Relaxed structures from a DFT study of a free-standing 1.29 nm thick (100) film of NiAl (Pm-3m); 9 atomic layers, both faces Al-terminated, with 6.1 N atoms/nm² adsorbed in an ordered layer on the top face

They can include metastable forms, forms that only their symmetry keeps from distorting, and reference structures, such as a clean host or a free molecule. Many lattices were held, and may come from another functional.

A film (10 Al, 1 N and 8 Ni atoms), relaxed in PBEsol:
19
Lattice="2.8616 2.8616 0 -2.8616 2.8616 0 0 0 26.4" pbc="T T F"
Al -1.433 1.437 7.517
Al 1.425 1.437 7.517
Ni -0.002 0.005 8.853
Ni -0.002 2.871 8.861
Al -1.428 1.442 10.349
Al 1.432 1.442 10.349
Ni 0.006 0.014 11.792
Ni 0.006 2.877 11.778
Al -1.422 1.449 13.217
Al 1.44 1.449 13.217
Ni 0.011 2.882 14.642
Ni 0.012 0.021 14.67
Al -1.418 1.454 16.069
Al 1.444 1.454 16.069
Ni 0.014 0.024 17.387
Ni 0.013 2.886 17.588
Al -1.417 1.456 18.983
Al 1.445 1.457 18.98
N 0.014 0.027 19.484

A film (10 Al, 1 N and 8 Ni atoms), relaxed in PBEsol:
19
Lattice="2.8616 2.8616 0 -2.8616 2.8616 0 0 0 26.4" pbc="T T F"
Al -1.436 4.225 7.544
Al 1.426 4.225 7.544
Ni -0.005 2.794 8.88
Ni -0.005 5.655 8.887
Al -1.436 4.225 10.374
Al 1.426 4.225 10.374
Ni -0.005 2.794 11.816
Ni -0.005 5.655 11.801
Al -1.436 4.225 13.237
Al 1.426 4.225 13.237
Ni -0.005 2.794 14.687
Ni -0.005 5.655 14.659
Al -1.436 4.225 16.084
Al 1.426 4.225 16.084
Ni -0.005 2.794 17.399
Ni -0.005 5.655 17.598
Al -1.436 4.225 18.992
Al 1.426 4.225 18.992
N -0.005 2.794 19.495

A film (10 Al, 1 N and 8 Ni atoms), relaxed in r2SCAN:
19
Lattice="2.8616 2.8616 0 -2.8616 2.8616 0 0 0 26.4" pbc="T T F"
Al -1.436 4.225 7.559
Al 1.426 4.225 7.559
Ni -0.005 2.794 8.87
Ni -0.005 5.655 8.873
Al -1.436 4.225 10.368
Al 1.426 4.225 10.368
Ni -0.005 2.794 11.818
Ni -0.005 5.655 11.806
Al -1.436 4.225 13.235
Al 1.426 4.225 13.235
Ni -0.005 2.794 14.686
Ni -0.005 5.655 14.663
Al -1.436 4.225 16.085
Al 1.426 4.225 16.085
Ni -0.005 2.794 17.391
Ni -0.005 5.655 17.604
Al -1.436 4.225 18.99
Al 1.426 4.225 18.99
N -0.005 2.794 19.499
